Relaxed structures: Fm-3m RbBr(100) on P42/mnm Bi2MgO6(100)

2 cells of RbBr(100) on 1 of Bi2MgO6(100), with [011] along [010]; the film is strained by +0.7% and −0.5% in the plane and +0.2% along its normal. The learned potential PET-MAD placed the film on the substrate, for up to three pairs of terminations. DFT then relaxed up to 6 Å on each side of the interface, with the rest of the substrate held and the rest of the film rigid, and the same atoms of each slab alone.

The interface (20 Bi, 12 Br, 10 Mg, 60 O and 12 Rb atoms), relaxed in r2SCAN+rVV10:
114
Lattice="4.826 0 0 0 9.7636 0 0 0 57.6" pbc="T T F"
O 3.228 0.003 6.938
O 3.101 3.218 6.967
O 3.107 6.549 6.967
Bi 2.489 1.655 8.018
Mg 2.482 4.885 8.001
Bi 2.491 8.113 8.018
O 1.325 0 8.792
O 1.348 3.26 8.871
O 1.346 6.506 8.868
O 3.821 4.882 9.516
O 3.851 1.59 9.558
O 3.849 8.175 9.561
Mg 0.003 0 10.452
Bi 4.823 3.255 10.453
Bi 4.823 6.511 10.45
O 0.953 1.609 11.343
O 0.952 8.155 11.345
O 0.958 4.883 11.389
O 3.371 0 11.921
O 3.345 3.265 11.931
O 3.345 6.498 11.931
Bi 2.413 1.628 12.863
Mg 2.413 4.882 12.863
Bi 2.413 8.135 12.863
O 1.458 0 13.817
O 1.486 3.273 13.789
O 1.486 6.491 13.789
O 3.899 1.609 14.349
O 3.871 4.882 14.321
O 3.899 8.155 14.349
Mg 0 0 15.276
Bi 0 3.253 15.276
Bi 0 6.51 15.276
O 0.927 1.609 16.202
O 0.955 4.882 16.23
O 0.927 8.155 16.202
O 3.368 0 16.734
O 3.34 3.273 16.762
O 3.34 6.491 16.762
Bi 2.413 1.628 17.689
Mg 2.413 4.882 17.689
Bi 2.413 8.135 17.689
O 1.458 0 18.643
O 1.486 3.273 18.615
O 1.486 6.491 18.615
O 3.871 4.882 19.147
O 3.899 1.609 19.175
O 3.899 8.155 19.175
Mg 0 0 20.102
Bi 0 3.253 20.102
Bi 0 6.51 20.102
O 0.927 1.609 21.028
O 0.927 8.155 21.028
O 0.955 4.882 21.056
O 3.368 0 21.56
O 3.34 3.273 21.588
O 3.34 6.491 21.588
Bi 2.413 1.628 22.515
Mg 2.413 4.882 22.515
Bi 2.413 8.135 22.515
O 1.486 3.273 23.441
O 1.486 6.491 23.441
O 1.458 0 23.469
O 3.899 1.609 24.001
O 3.871 4.882 23.973
O 3.899 8.155 24.001
Mg 0 0 24.928
Bi 0 3.253 24.928
Bi 0 6.51 24.928
O 0.953 1.603 25.812
O 0.969 4.88 25.857
O 0.952 8.134 25.855
O 3.389 9.71 26.419
O 3.401 3.266 26.458
O 3.367 6.479 26.456
Bi 2.424 1.591 27.285
Mg 2.409 4.886 27.349
Bi 2.388 8.092 27.395
O 1.433 3.256 28.132
O 1.398 0.009 28.247
O 1.381 6.458 28.27
O 3.744 1.609 28.888
O 3.736 4.882 29.018
O 3.743 8.11 28.979
Bi 0.075 3.23 29.649
Mg 0.059 0.021 29.744
Bi 0.062 6.522 29.904
O 1 4.798 30.697
O 0.807 8.174 30.748
O 0.688 1.724 30.8
Br 3.543 6.116 32.571
Rb 1.242 3.394 33.193
Rb 1.225 8.557 33.377
Br 3.61 1.094 33.588
Br 1.208 3.534 36.753
Rb 3.623 5.92 36.763
Br 1.208 8.312 36.823
Rb 3.622 1.052 36.851
Br 3.62 1.036 40.224
Rb 1.207 3.477 40.224
Br 3.62 5.918 40.224
Rb 1.207 8.359 40.224
Rb 3.62 1.036 43.661
Br 1.207 3.477 43.661
Rb 3.62 5.918 43.661
Br 1.207 8.359 43.661
Br 3.615 1.036 47.098
Rb 1.219 3.486 47.105
Br 3.615 5.918 47.098
Rb 1.219 8.368 47.105
Rb 3.62 1.037 50.525
Br 1.206 3.477 50.524
Rb 3.62 5.919 50.525
Br 1.206 8.358 50.524

The strained slab of Fm-3m RbBr(100) alone (12 Br and 12 Rb atoms), relaxed in r2SCAN+rVV10:
24
Lattice="4.826 0 0 0 9.7636 0 0 0 30.24" pbc="T T F"
Br 3.617 1.021 6.54
Rb 1.206 3.462 6.538
Br 3.618 5.904 6.546
Rb 1.207 8.341 6.549
Rb 3.615 1.026 9.956
Br 1.2 3.468 9.961
Rb 3.614 5.905 9.954
Br 1.201 8.35 9.967
Br 3.613 1.02 13.401
Rb 1.2 3.461 13.401
Br 3.613 5.902 13.401
Rb 1.2 8.343 13.401
Rb 3.613 1.02 16.838
Br 1.2 3.461 16.838
Rb 3.613 5.902 16.838
Br 1.2 8.343 16.838
Br 3.608 1.02 20.275
Rb 1.212 3.47 20.283
Br 3.608 5.902 20.275
Rb 1.212 8.352 20.283
Rb 3.614 1.021 23.702
Br 1.199 3.461 23.701
Rb 3.614 5.903 23.702
Br 1.199 8.342 23.701

The interface (20 Bi, 12 Br, 10 Mg, 60 O and 12 Rb atoms), relaxed in r2SCAN+rVV10:
114
Lattice="4.826 0 0 0 9.7636 0 0 0 57.6" pbc="T T F"
O 0.417 8.367 6.866
O 4.295 9.166 7.227
O 2.982 6.194 7.428
Bi 2.434 7.954 8.289
Bi 2.457 1.627 8.411
Mg 2.328 4.993 8.819
O 1.436 3.274 9.203
O 1.54 9.762 9.283
O 1.403 6.548 9.469
O 3.96 1.64 9.852
O 3.925 4.832 9.916
O 3.859 8.112 9.881
Mg 0.007 9.736 10.806
Bi 0.037 3.242 10.903
Bi 4.788 6.547 10.921
O 0.978 1.598 11.726
O 0.997 4.881 11.776
O 0.891 8.175 11.835
O 3.352 0.003 12.305
O 3.339 3.256 12.329
O 3.304 6.475 12.354
Bi 2.413 1.628 13.298
Mg 2.413 4.882 13.298
Bi 2.413 8.135 13.298
O 1.486 3.273 14.225
O 1.486 6.491 14.225
O 1.458 0 14.253
O 3.899 1.609 14.785
O 3.871 4.882 14.757
O 3.899 8.155 14.785
Mg 0 0 15.711
Bi 0 3.253 15.711
Bi 0 6.51 15.711
O 0.927 1.609 16.638
O 0.927 8.155 16.638
O 0.955 4.882 16.666
O 3.368 0 17.17
O 3.34 3.273 17.198
O 3.34 6.491 17.198
Bi 2.413 1.628 18.124
Mg 2.413 4.882 18.124
Bi 2.413 8.135 18.124
O 1.458 0 19.079
O 1.486 3.273 19.051
O 1.486 6.491 19.051
O 3.899 1.609 19.611
O 3.871 4.882 19.583
O 3.899 8.155 19.611
Mg 0 0 20.537
Bi 0 3.253 20.537
Bi 0 6.51 20.537
O 0.927 1.609 21.464
O 0.955 4.882 21.492
O 0.927 8.155 21.464
O 3.368 0 21.996
O 3.34 3.273 22.024
O 3.34 6.491 22.024
Bi 2.413 1.628 22.95
Mg 2.413 4.882 22.95
Bi 2.413 8.135 22.95
O 1.458 0 23.905
O 1.486 3.273 23.877
O 1.486 6.491 23.877
O 3.899 1.609 24.437
O 3.871 4.882 24.409
O 3.899 8.155 24.437
Mg 0 0 25.363
Bi 0 3.253 25.363
Bi 0 6.51 25.363
O 0.949 1.597 26.22
O 0.973 4.878 26.304
O 0.973 8.132 26.277
O 3.443 0.013 26.91
O 3.355 3.277 26.859
O 3.415 6.464 26.927
Bi 2.366 1.65 27.725
Bi 2.44 8.106 27.786
Mg 2.42 4.842 27.865
O 1.31 3.212 28.614
O 1.388 9.737 28.61
O 1.473 6.471 28.715
O 3.59 1.694 29.383
O 3.704 8.192 29.436
O 3.81 4.754 29.49
Mg 4.671 0.106 29.737
Bi 0.077 3.107 30.335
Bi 0.086 6.373 30.288
O 0.65 1.312 31.097
O 1.122 4.65 31.199
O 3.652 3.237 32.288
Rb 2.567 0.589 32.793
Rb 2.445 5.5 33.437
Br 0.086 7.949 33.436
Br 4.769 2.96 33.699
Br 2.078 0.898 36.766
Rb 4.515 8.192 36.796
Br 2.089 5.677 36.884
Rb 4.476 3.269 37.038
Rb 2.097 0.837 40.313
Br 4.51 3.278 40.313
Rb 2.097 5.719 40.313
Br 4.51 8.16 40.313
Br 2.097 0.837 43.75
Rb 4.51 3.278 43.75
Br 2.097 5.719 43.75
Rb 4.51 8.16 43.75
Rb 2.108 0.846 47.195
Br 4.505 3.278 47.187
Rb 2.108 5.728 47.195
Br 4.505 8.16 47.187
Br 2.095 0.837 50.614
Rb 4.51 3.279 50.615
Br 2.095 5.718 50.614
Rb 4.51 8.161 50.615
